Relaxed structures from a DFT study of interstitial H in amorphous In-Ga-Zn oxide (In:Ga:Zn = 4:2:3)

They can include metastable forms and reference structures, such as a clean host or a free molecule. Learned potentials proposed many of the starting structures, and made any amorphous part.

A periodic cell (Ga16HIn32O96Zn24, charge +1), relaxed in r2SCAN:
169
Lattice="12.8314 0 0 0 12.8314 0 0 0 12.8314" pbc="T T T"
Zn 0.7 1.52 0.092
O 4.791 2.696 0.155
Zn 7.3 9.437 0.204
O 0.76 12.34 0.219
In 6.728 1.74 0.302
O 5.446 10.309 0.326
O 12.379 4.543 0.388
O 2.18 9.389 0.445
O 9.577 12.542 0.461
Zn 4.057 8.97 0.595
O 8.615 2.694 0.694
O 6.307 5.613 0.784
Zn 8.395 6.142 0.805
O 2.002 6.515 1.037
O 1.961 2.34 1.144
In 1.762 4.402 1.091
In 3.696 1.065 1.232
O 7.848 7.909 1.228
O 11.846 7.201 1.449
In 10.288 1.568 1.498
Zn 5.253 4.115 1.497
O 5.812 0.433 1.573
In 1.629 10.984 1.634
Zn 11.379 9.149 1.672
O 7.692 10.642 1.785
O 9.215 5.035 2.192
O 4.681 7.901 2.228
O 3.521 11.766 2.183
In 11.372 5.19 2.268
Zn 6.391 7.038 2.285
In 5.716 11.252 2.272
Zn 3.514 6.4 2.379
In 9.376 11.614 2.405
O 11.24 12.683 2.395
O 6.532 3.031 2.499
O 3.604 4.49 2.479
O 0.34 9.493 2.618
Ga 8.303 3.408 2.728
In 0.846 7.42 2.683
H 12.39 2.786 2.823
O 11.453 3.036 2.809
Zn 8.101 8.929 2.939
O 0.591 5.219 3.008
O 10.012 9.635 3.029
O 9.14 1.785 3.304
O 3.899 1.49 3.354
Zn 5.884 1.382 3.51
O 1.125 11.95 3.494
O 6.158 9.627 3.739
O 7.687 7.108 3.829
Ga 12.288 12.627 3.848
Zn 3.486 3.233 4.037
O 10.848 6.285 4.004
O 2.626 7.327 3.951
Ga 9.058 5.945 4.182
In 4.389 8.57 4.233
O 5.538 12.302 4.21
In 3.347 12.389 4.246
O 1.596 2.826 4.36
O 8.577 11.85 4.355
O 8.79 4.111 4.477
Ga 0.732 4.404 4.637
In 0.638 10.087 4.666
O 2.984 10.168 4.805
In 10.498 2.679 4.943
O 0.178 7.912 4.865
Zn 10.015 10.077 5
O 11.629 11.279 5.001
O 12.266 1.178 5.076
O 6.934 1.979 5.244
O 5.343 7.032 5.25
Ga 8.234 0.608 5.279
In 6.77 10.882 5.338
O 11.987 4.029 5.529
Ga 1.166 1.619 5.685
O 2.116 0.088 5.859
O 4.261 3.512 5.878
Zn 5.06 5.284 5.901
In 11.329 7.027 5.903
In 1.812 7.223 5.987
O 8.261 9.412 6.002
O 9.783 1.083 6.145
Zn 7.739 3.619 6.056
O 1.639 5.183 6.057
O 9.172 6.62 6.082
In 7.181 7.463 6.174
Zn 11.215 12.619 6.468
O 11.033 9.017 6.58
O 5.198 10.332 6.592
Zn 5.575 2.003 6.684
O 6.86 5.185 6.719
Ga 3.348 9.999 6.654
O 1.024 10.254 6.731
O 7.32 12.508 6.664
O 3.389 8.163 6.891
O 9.511 3.541 7.019
O 1.273 2.519 7.312
O 4.416 0.664 7.363
In 2.855 4.04 7.502
In 12.489 3.978 7.563
Zn 9.427 5.415 7.582
Zn 9.418 9.433 7.643
Zn 1.638 12.056 7.577
O 11.421 5.835 7.71
O 0.562 7.704 7.732
Ga 12.562 9.338 7.674
O 10.061 11.491 7.849
O 4.352 5.503 7.857
O 12.538 12.685 7.949
Ga 8.383 12.184 8.133
O 6.17 7.763 8.222
O 3.175 10.941 8.22
In 5.276 11.653 8.24
Ga 4.359 7.313 8.282
O 6.419 2.707 8.421
In 9.605 2.465 8.732
O 11.731 2.471 8.806
O 1.259 4.806 8.831
In 6.314 4.797 8.777
O 7.217 10.992 8.836
Ga 3.729 1.282 8.957
O 8.383 0.856 9.208
O 8.393 5.138 9.181
Ga 11.486 11.687 9.242
O 2.067 0.495 9.269
Ga 0.279 1.263 9.268
In 0.067 6.497 9.294
O 9.004 8.531 9.268
O 11.839 9.856 9.28
O 3.548 3.048 9.438
O 3.264 7.659 9.711
O 5.161 0.433 9.85
In 6.919 9.137 9.806
Zn 3.212 9.595 9.797
Ga 6.745 1.504 9.915
O 5.05 10.283 10.147
Zn 1.881 3.748 10.356
In 8.943 6.637 10.463
O 12.574 12.686 10.507
O 11.768 5.275 10.561
O 1.651 10.3 10.591
O 5.427 5.171 10.65
O 10.241 11.636 10.694
O 9.858 2.804 10.764
O 0.711 2.34 10.9
In 10.188 9.524 10.9
In 1.812 12.227 11.132
O 6.982 2.838 11.225
O 0.686 7.426 11.196
O 7.135 7.492 11.174
In 11.746 3.354 11.402
Zn 4.445 3.683 11.356
O 10.425 7.614 11.526
O 8.149 10.086 11.472
O 6.943 0.202 11.648
In 2.656 6.787 11.636
In 5.233 11.779 11.622
Zn 8.532 12 11.674
Ga 8.58 3.554 11.801
O 2.654 4.674 11.865
Ga 5.875 6.413 11.938
Zn 0.686 9.347 11.935
O 9.035 5.267 12.09
O 3.503 12.807 12.202
In 11.963 6.475 12.304
O 4.433 7.441 12.321
In 11.521 12.194 12.401
O 11.714 9.996 12.665
O 11.627 1.623 12.758

A periodic cell (Ga16HIn32O96Zn24, charge +1), relaxed in HSE06:
169
Lattice="12.8314 0 0 0 12.8314 0 0 0 12.8314" pbc="T T T"
Zn 0.696 1.505 0.111
O 4.81 2.696 0.144
Zn 7.293 9.442 0.212
O 0.755 12.33 0.225
In 6.732 1.73 0.279
O 5.438 10.321 0.332
O 12.373 4.553 0.401
O 2.181 9.408 0.457
O 9.601 12.527 0.471
Zn 4.055 8.966 0.594
O 8.614 2.674 0.67
O 6.298 5.625 0.784
Zn 8.377 6.12 0.82
O 1.98 6.508 1.042
O 1.977 2.353 1.117
In 1.765 4.407 1.084
In 3.708 1.077 1.225
O 7.847 7.907 1.23
O 11.841 7.189 1.445
In 10.284 1.559 1.496
Zn 5.263 4.108 1.495
O 5.812 0.444 1.564
In 1.633 10.984 1.645
Zn 11.389 9.143 1.677
O 7.688 10.656 1.788
O 9.224 5.02 2.193
O 4.676 7.897 2.236
O 3.513 11.78 2.184
In 11.371 5.192 2.277
Zn 6.39 7.046 2.284
In 5.72 11.266 2.268
Zn 3.49 6.409 2.376
In 9.37 11.614 2.414
O 11.219 12.687 2.422
O 6.546 3.042 2.506
O 3.606 4.498 2.462
O 0.35 9.471 2.63
Ga 8.311 3.409 2.735
In 0.837 7.407 2.695
H 12.393 2.799 2.823
O 11.458 3.04 2.805
Zn 8.101 8.929 2.933
O 0.578 5.226 3.018
O 10.008 9.645 3.025
O 3.902 1.491 3.342
O 9.155 1.801 3.284
Zn 5.888 1.387 3.502
O 1.111 11.921 3.497
O 6.145 9.64 3.735
O 7.693 7.099 3.828
Ga 12.282 12.608 3.857
Zn 3.478 3.236 4.02
O 10.844 6.271 4.02
O 2.615 7.341 3.956
Ga 9.056 5.94 4.204
In 4.39 8.568 4.223
O 5.531 12.3 4.199
In 3.356 12.389 4.234
O 1.59 2.836 4.34
O 8.553 11.866 4.34
O 8.807 4.106 4.485
Ga 0.73 4.407 4.641
In 0.64 10.076 4.667
O 3 10.162 4.809
In 10.511 2.669 4.917
O 0.172 7.906 4.883
Zn 10.018 10.064 4.999
O 11.627 11.267 5.01
O 12.283 1.163 5.073
Ga 8.232 0.605 5.293
O 6.935 1.971 5.253
O 5.349 7.058 5.263
In 6.766 10.885 5.33
O 11.995 3.998 5.532
Ga 1.18 1.625 5.662
O 2.135 0.097 5.837
O 4.252 3.527 5.87
Zn 5.069 5.298 5.912
In 11.323 7.017 5.909
O 1.648 5.199 6.041
In 1.806 7.232 5.992
O 8.255 9.412 5.998
O 9.797 1.09 6.111
Zn 7.756 3.613 6.067
O 9.167 6.619 6.092
In 7.183 7.466 6.181
Zn 11.224 12.623 6.475
O 11.026 8.996 6.583
Ga 3.377 9.995 6.646
O 5.212 10.357 6.602
Zn 5.55 2.019 6.679
O 6.861 5.184 6.718
O 1.008 10.247 6.719
O 7.337 12.492 6.662
O 3.376 8.164 6.901
O 9.497 3.53 7.059
O 1.303 2.54 7.272
O 4.42 0.663 7.386
In 2.856 4.052 7.489
In 12.503 3.958 7.555
Zn 9.435 5.407 7.596
Zn 9.417 9.433 7.643
Zn 1.638 12.052 7.554
O 11.437 5.813 7.697
O 0.558 7.698 7.746
Ga 12.558 9.328 7.666
O 4.355 5.506 7.864
O 10.055 11.501 7.86
O 12.542 12.665 7.966
Ga 8.377 12.183 8.142
O 6.164 7.791 8.215
O 3.173 10.937 8.203
Ga 4.364 7.315 8.279
In 5.265 11.661 8.251
O 6.391 2.724 8.416
In 9.646 2.44 8.74
O 11.75 2.434 8.761
O 1.257 4.803 8.81
In 6.319 4.801 8.773
O 7.198 11.017 8.855
Ga 3.723 1.285 8.968
O 8.379 0.875 9.189
O 8.366 5.208 9.178
Ga 11.488 11.67 9.246
O 2.063 0.497 9.286
Ga 0.271 1.238 9.295
In 0.065 6.479 9.287
O 8.983 8.553 9.276
O 11.83 9.847 9.268
O 3.533 3.049 9.434
O 3.288 7.663 9.718
In 6.911 9.158 9.802
Zn 3.21 9.6 9.789
O 5.163 0.451 9.86
Ga 6.739 1.52 9.887
O 5.045 10.305 10.153
Zn 1.863 3.741 10.34
In 8.896 6.669 10.484
O 12.576 12.668 10.521
O 11.828 5.259 10.581
O 1.664 10.308 10.606
O 5.447 5.163 10.653
O 10.25 11.622 10.701
O 9.891 2.849 10.75
O 0.689 2.34 10.901
In 10.185 9.518 10.897
In 1.815 12.223 11.143
O 7.006 2.816 11.211
O 0.695 7.418 11.194
O 7.096 7.521 11.176
Zn 4.429 3.69 11.345
In 11.758 3.362 11.446
O 10.447 7.599 11.476
O 8.162 10.073 11.48
In 2.651 6.776 11.618
In 5.229 11.787 11.628
O 6.941 0.179 11.662
Zn 8.534 11.983 11.699
Ga 8.589 3.551 11.792
O 2.639 4.677 11.85
Ga 5.861 6.415 11.938
Zn 0.698 9.342 11.939
O 8.992 5.275 12.078
O 3.501 12.807 12.206
In 11.971 6.48 12.3
O 4.406 7.416 12.338
In 11.524 12.177 12.4
O 11.714 9.99 12.665
O 11.626 1.619 12.773

A periodic cell (Ga16HIn32O96Zn24, net moment 1 μB), relaxed in r2SCAN:
169
Lattice="12.8314 0 0 0 12.8314 0 0 0 12.8314" pbc="T T T"
O 11.667 1.569 0.003
O 4.799 2.703 0.122
Zn 7.3 9.45 0.184
In 6.754 1.769 0.309
O 5.451 10.311 0.307
O 0.73 12.288 0.272
O 12.393 4.477 0.427
O 2.2 9.348 0.418
O 9.585 12.547 0.451
Zn 0.59 1.387 0.626
Zn 4.079 8.96 0.587
O 8.645 2.718 0.724
O 6.307 5.622 0.758
Zn 8.38 6.145 0.796
O 1.978 6.506 1.039
In 1.736 4.393 1.105
In 3.74 1.065 1.22
O 2.018 2.338 1.166
O 7.843 7.92 1.204
O 11.796 7.145 1.435
O 5.822 0.42 1.526
Zn 5.235 4.136 1.464
In 10.289 1.586 1.585
Zn 11.37 9.12 1.64
In 1.666 10.928 1.63
O 7.694 10.642 1.764
O 9.123 5.071 2.215
O 4.682 7.888 2.219
O 3.542 11.74 2.18
In 11.341 5.048 2.3
Zn 6.396 7.038 2.276
In 5.728 11.246 2.263
O 6.509 3.04 2.446
Zn 3.485 6.405 2.385
In 9.379 11.618 2.382
O 11.251 12.689 2.412
O 3.602 4.492 2.478
O 0.332 9.483 2.567
Ga 8.294 3.363 2.729
In 0.789 7.391 2.684
O 11.152 3.034 2.874
Zn 8.11 8.931 2.925
O 0.588 5.186 3.005
O 10.019 9.626 2.992
O 3.93 1.48 3.339
O 8.843 1.56 3.271
Zn 5.914 1.392 3.49
O 1.147 11.952 3.47
O 6.161 9.625 3.736
O 7.686 7.116 3.818
O 2.603 7.36 3.925
Ga 12.316 12.644 3.853
Zn 3.539 3.226 4.045
O 10.845 6.239 3.998
Ga 9.044 5.909 4.124
In 4.391 8.565 4.222
O 5.571 12.305 4.182
In 3.37 12.388 4.237
O 1.682 2.775 4.419
O 8.635 11.751 4.356
O 8.781 4.06 4.463
Ga 0.76 4.32 4.597
In 0.643 10.102 4.634
O 0.164 7.986 4.824
O 2.997 10.171 4.786
In 10.556 2.695 4.894
Zn 10.005 10.129 4.968
O 11.653 11.282 4.989
Ga 8.273 0.644 5.085
O 12.322 1.151 5.115
O 6.899 1.996 5.226
O 5.344 7.016 5.232
In 6.784 10.894 5.338
O 12.066 3.964 5.578
Ga 1.2 1.592 5.736
O 2.163 0.062 5.873
O 4.291 3.496 5.899
O 1.817 5.169 5.919
Zn 5.068 5.278 5.912
In 11.308 7.025 5.889
O 9.8 1.097 6.005
Zn 7.742 3.592 6.049
In 1.782 7.244 5.958
O 8.242 9.399 6
H 0.103 5.859 6.107
O 9.163 6.604 6.051
In 7.183 7.467 6.145
Zn 11.22 12.66 6.449
O 11.021 9.018 6.562
Ga 3.345 9.992 6.638
O 5.192 10.358 6.576
O 7.366 12.566 6.567
Zn 5.616 1.956 6.691
O 6.875 5.176 6.733
O 1.041 10.242 6.709
O 3.384 8.152 6.864
O 9.495 3.531 7.029
O 4.431 0.655 7.386
O 1.266 2.495 7.372
In 2.864 4.03 7.491
In 12.43 3.97 7.629
Zn 9.362 5.408 7.553
Ga 12.556 9.351 7.644
Zn 9.411 9.471 7.616
Zn 1.652 12.027 7.588
O 11.34 5.837 7.807
O 0.564 7.724 7.752
O 10.061 11.533 7.82
O 4.358 5.509 7.867
O 12.563 12.673 7.927
Ga 8.378 12.247 8.06
O 6.156 7.79 8.202
O 3.18 10.906 8.221
Ga 4.348 7.324 8.277
In 5.26 11.648 8.251
O 6.407 2.689 8.45
O 11.666 2.402 8.732
O 1.258 4.867 8.74
In 9.563 2.548 8.801
In 6.297 4.771 8.778
O 7.227 11.032 8.783
Ga 3.732 1.292 8.97
O 2.089 0.464 9.25
O 8.388 0.877 9.199
Ga 0.305 1.287 9.193
O 8.394 5.075 9.199
O 8.977 8.546 9.226
O 11.838 9.886 9.247
Ga 11.482 11.718 9.22
In 0.02 6.525 9.313
O 3.54 3.064 9.431
O 3.271 7.688 9.717
In 6.924 9.163 9.771
Zn 3.198 9.622 9.822
O 5.154 0.45 9.88
Ga 6.758 1.499 9.948
O 5.066 10.303 10.144
Zn 1.835 3.822 10.306
In 8.933 6.639 10.417
O 12.552 12.714 10.496
O 5.423 5.151 10.65
O 11.941 5.159 10.605
O 1.666 10.374 10.633
O 10.231 11.632 10.669
O 0.743 2.344 10.751
O 9.927 2.792 10.831
In 10.209 9.513 10.852
O 7.136 7.485 11.135
O 7.06 2.847 11.242
O 0.681 7.434 11.21
In 1.764 12.326 11.159
Zn 4.383 3.687 11.339
O 10.58 7.555 11.263
O 8.168 10.071 11.45
In 11.845 3.249 11.47
O 6.955 0.211 11.646
In 5.223 11.802 11.627
In 2.64 6.806 11.653
Zn 8.536 11.994 11.662
Ga 8.646 3.578 11.839
O 2.623 4.684 11.851
Ga 5.876 6.41 11.913
Zn 0.684 9.355 11.912
O 9.095 5.308 12.087
O 3.487 12.804 12.223
In 11.966 6.409 12.31
O 4.437 7.432 12.309
In 11.502 12.184 12.373
O 11.684 9.968 12.623

A periodic cell (Ga16HIn32O96Zn24, net moment 1 μB), relaxed in HSE06:
169
Lattice="12.8314 0 0 0 12.8314 0 0 0 12.8314" pbc="T T T"
O 11.66 1.575 0
O 4.815 2.705 0.116
Zn 7.296 9.449 0.188
In 6.753 1.758 0.292
O 5.443 10.322 0.311
O 0.733 12.288 0.277
O 12.388 4.5 0.425
O 2.2 9.376 0.421
O 9.607 12.536 0.458
Zn 0.591 1.389 0.61
Zn 4.075 8.961 0.582
O 8.637 2.696 0.702
O 6.293 5.637 0.762
Zn 8.363 6.128 0.816
O 1.955 6.503 1.04
O 2.023 2.351 1.135
In 1.735 4.4 1.097
In 3.744 1.079 1.213
O 7.839 7.919 1.214
O 11.803 7.141 1.438
O 5.816 0.432 1.521
Zn 5.247 4.129 1.466
In 10.285 1.583 1.572
Zn 11.382 9.118 1.642
In 1.665 10.93 1.64
O 7.691 10.66 1.76
O 9.129 5.055 2.223
O 4.678 7.89 2.225
O 3.534 11.748 2.182
In 11.338 5.053 2.297
Zn 6.395 7.045 2.282
In 5.732 11.26 2.256
Zn 3.465 6.417 2.37
In 9.377 11.617 2.384
O 11.232 12.697 2.43
O 6.52 3.048 2.458
O 3.603 4.503 2.459
O 0.345 9.465 2.576
Ga 8.3 3.361 2.739
In 0.783 7.38 2.696
O 11.162 3.037 2.84
Zn 8.109 8.935 2.919
O 0.577 5.189 3.003
O 10.015 9.636 2.984
O 3.926 1.48 3.328
O 8.868 1.58 3.269
Zn 5.912 1.397 3.487
O 1.133 11.92 3.476
O 6.158 9.638 3.731
O 7.696 7.103 3.825
O 2.602 7.365 3.93
Ga 12.308 12.619 3.856
Zn 3.526 3.232 4.023
O 10.85 6.225 4.006
Ga 9.052 5.901 4.146
In 4.399 8.567 4.209
O 5.565 12.302 4.171
In 3.381 12.382 4.224
O 8.622 11.766 4.341
O 1.671 2.793 4.397
O 8.805 4.051 4.474
Ga 0.732 4.32 4.589
In 0.637 10.089 4.636
In 10.571 2.67 4.837
O 0.168 7.977 4.834
O 3.015 10.16 4.791
Zn 10.003 10.114 4.964
O 11.647 11.267 4.995
Ga 8.279 0.644 5.098
O 12.341 1.131 5.104
O 6.904 1.987 5.236
O 5.351 7.048 5.247
In 6.787 10.898 5.33
O 12.049 3.933 5.565
Ga 1.217 1.596 5.707
O 2.183 0.07 5.85
O 4.268 3.522 5.886
O 1.756 5.196 5.93
Zn 5.074 5.296 5.922
In 11.327 6.987 5.895
O 9.82 1.112 5.984
In 1.791 7.274 5.956
O 8.244 9.397 5.997
Zn 7.765 3.587 6.063
H 0.199 5.824 6.137
O 9.17 6.592 6.062
In 7.196 7.461 6.143
Zn 11.231 12.662 6.454
O 11.024 8.977 6.565
Ga 3.383 9.992 6.629
O 5.211 10.386 6.582
O 7.393 12.549 6.561
Zn 5.594 1.981 6.688
O 6.869 5.173 6.725
O 1.022 10.232 6.698
O 3.38 8.159 6.879
O 9.468 3.525 7.093
O 1.298 2.518 7.321
O 4.436 0.658 7.404
In 2.863 4.038 7.485
In 12.446 3.936 7.601
Zn 9.381 5.406 7.586
Ga 12.553 9.329 7.638
Zn 9.423 9.445 7.616
Zn 1.649 12.024 7.564
O 11.37 5.801 7.79
O 0.57 7.712 7.762
O 10.062 11.534 7.828
O 4.354 5.513 7.87
O 12.567 12.653 7.945
Ga 8.376 12.228 8.065
O 6.155 7.811 8.199
O 3.18 10.909 8.2
Ga 4.358 7.326 8.278
In 5.252 11.658 8.259
O 6.381 2.707 8.449
O 11.692 2.365 8.694
O 1.251 4.841 8.735
In 9.61 2.482 8.798
In 6.306 4.782 8.773
O 7.208 11.042 8.79
Ga 3.726 1.292 8.977
O 8.376 0.874 9.185
Ga 0.29 1.253 9.237
O 8.351 5.183 9.202
O 8.973 8.565 9.25
O 11.829 9.866 9.239
Ga 11.486 11.69 9.223
O 2.083 0.472 9.27
In 0.031 6.491 9.294
O 3.528 3.062 9.426
O 3.293 7.689 9.724
In 6.919 9.18 9.768
Zn 3.2 9.625 9.807
O 5.153 0.46 9.885
Ga 6.749 1.508 9.925
O 5.062 10.325 10.146
Zn 1.832 3.797 10.3
In 8.888 6.678 10.465
O 12.562 12.687 10.509
O 11.945 5.184 10.621
O 1.678 10.377 10.633
O 5.44 5.153 10.651
O 10.245 11.624 10.676
O 0.705 2.352 10.761
O 9.945 2.837 10.806
In 10.202 9.515 10.864
O 7.069 2.825 11.228
O 0.681 7.43 11.196
O 7.093 7.529 11.155
In 1.777 12.309 11.171
Zn 4.383 3.699 11.333
O 10.524 7.57 11.341
In 11.84 3.282 11.497
O 8.172 10.073 11.455
In 2.63 6.795 11.632
In 5.224 11.807 11.631
O 6.95 0.197 11.653
Zn 8.539 11.987 11.684
Ga 8.641 3.57 11.824
O 2.613 4.688 11.838
Ga 5.857 6.418 11.917
Zn 0.695 9.356 11.911
O 9.037 5.303 12.084
O 3.491 12.806 12.224
In 11.971 6.437 12.309
O 4.402 7.406 12.33
In 11.511 12.179 12.374
O 11.693 9.978 12.625

A periodic cell (Ga16HIn32O96Zn24, charge -1), relaxed in r2SCAN:
169
Lattice="12.8314 0 0 0 12.8314 0 0 0 12.8314" pbc="T T T"
O 11.682 1.528 0.053
O 4.788 2.711 0.099
Zn 7.305 9.467 0.194
In 6.758 1.785 0.302
O 5.457 10.316 0.308
O 0.706 12.252 0.276
O 2.252 9.345 0.402
O 9.585 12.513 0.446
O 12.377 4.43 0.505
Zn 4.117 8.931 0.601
O 8.664 2.729 0.717
O 6.342 5.599 0.743
Zn 0.575 1.306 0.766
Zn 8.4 6.146 0.789
O 1.946 6.501 1.056
In 3.743 1.09 1.225
O 1.996 2.326 1.188
In 1.719 4.387 1.151
O 7.841 7.919 1.19
Zn 5.221 4.141 1.449
O 11.769 7.142 1.41
O 5.816 0.423 1.504
In 10.262 1.56 1.598
Zn 11.366 9.119 1.626
In 1.7 10.919 1.614
O 7.681 10.639 1.778
O 9.114 5.065 2.208
O 4.678 7.859 2.233
O 3.549 11.758 2.188
In 11.342 5.023 2.345
Zn 6.39 7.017 2.256
In 5.717 11.253 2.272
O 6.511 3.044 2.414
Zn 3.443 6.398 2.426
In 9.371 11.612 2.391
O 11.247 12.68 2.418
O 3.6 4.483 2.485
O 0.324 9.512 2.498
Ga 8.3 3.351 2.721
In 0.759 7.413 2.716
O 11.071 3.013 2.913
Zn 8.091 8.923 2.929
O 10.01 9.614 2.977
O 0.574 5.207 3.067
O 8.758 1.496 3.218
O 3.937 1.503 3.346
O 1.155 11.976 3.449
Zn 5.923 1.407 3.481
O 6.132 9.621 3.738
O 7.664 7.109 3.804
O 2.577 7.382 3.93
Ga 12.316 12.642 3.857
O 10.817 6.266 3.974
Zn 3.523 3.237 4.106
Ga 9.029 5.91 4.112
In 4.366 8.545 4.243
O 5.577 12.314 4.182
In 3.373 12.415 4.248
O 1.655 2.808 4.437
O 8.634 11.716 4.365
O 8.77 4.051 4.453
In 0.686 10.133 4.611
Ga 0.818 4.419 4.714
O 0.176 8.106 4.795
O 3.006 10.203 4.786
In 10.57 2.709 4.96
Zn 10.03 10.103 4.955
O 11.662 11.275 4.982
Ga 8.263 0.624 5.06
O 12.312 1.138 5.12
O 6.9 1.978 5.219
O 5.334 7.003 5.25
In 6.767 10.879 5.345
O 12.12 3.896 5.633
Ga 1.169 1.631 5.75
O 2.164 5.139 5.812
O 2.158 0.107 5.872
O 4.357 3.434 5.943
Zn 5.033 5.265 5.931
H 0.009 5.998 5.928
In 11.33 7.009 5.89
O 9.788 1.074 5.977
Zn 7.709 3.584 6.027
O 9.16 6.602 6.032
In 1.676 7.153 5.997
O 8.221 9.384 6
In 7.171 7.459 6.15
Zn 11.217 12.652 6.438
O 11.003 9.017 6.547
Ga 3.313 9.967 6.645
O 5.174 10.335 6.584
O 7.36 12.554 6.564
Zn 5.612 1.938 6.691
O 6.878 5.173 6.746
O 1.048 10.286 6.708
O 3.321 8.124 6.847
O 9.472 3.514 7
O 4.444 0.626 7.41
O 1.242 2.483 7.425
In 2.87 4.036 7.512
Zn 9.306 5.393 7.52
Ga 12.549 9.385 7.61
Zn 9.401 9.484 7.599
Zn 1.671 12.047 7.58
In 12.404 4.065 7.669
O 0.523 7.764 7.803
O 10.056 11.541 7.813
O 4.383 5.511 7.899
O 12.559 12.702 7.917
O 11.223 5.843 7.953
Ga 8.377 12.263 8.057
O 6.146 7.816 8.19
O 3.182 10.889 8.229
Ga 4.334 7.336 8.255
In 5.255 11.629 8.263
O 6.398 2.666 8.464
O 1.249 4.992 8.645
O 11.65 2.442 8.713
In 9.557 2.595 8.816
In 6.275 4.741 8.789
O 7.235 11.044 8.805
Ga 3.737 1.309 8.977
Ga 0.342 1.357 9.103
O 2.101 0.453 9.223
O 8.406 0.895 9.197
O 8.389 4.999 9.208
O 8.972 8.539 9.208
O 11.842 9.925 9.221
Ga 11.483 11.757 9.216
O 3.499 3.076 9.433
In 12.684 6.635 9.372
O 3.319 7.716 9.736
In 6.927 9.154 9.776
Zn 3.189 9.64 9.841
O 5.148 0.469 9.912
Ga 6.771 1.493 9.962
O 5.078 10.312 10.164
Zn 1.648 4.008 10.294
In 8.969 6.617 10.347
O 12.528 12.757 10.493
O 0.787 2.346 10.694
O 12.318 5.04 10.705
O 5.413 5.103 10.668
O 1.672 10.423 10.653
O 10.225 11.604 10.655
O 9.97 2.831 10.845
In 10.273 9.458 10.801
O 10.833 7.423 10.905
O 7.167 7.427 11.09
In 1.733 12.391 11.146
O 0.722 7.47 11.243
O 7.113 2.842 11.25
Zn 4.274 3.668 11.304
In 11.892 3.16 11.525
O 8.227 10.002 11.457
In 5.202 11.823 11.642
Zn 8.535 11.945 11.649
O 6.972 0.194 11.65
In 2.663 6.813 11.656
Ga 8.682 3.608 11.849
O 2.587 4.693 11.855
Ga 5.898 6.373 11.896
Zn 0.718 9.364 11.92
O 9.174 5.349 12.07
O 3.458 12.811 12.241
In 12.05 6.364 12.334
O 4.472 7.402 12.322
In 11.492 12.159 12.35
O 11.656 9.913 12.57
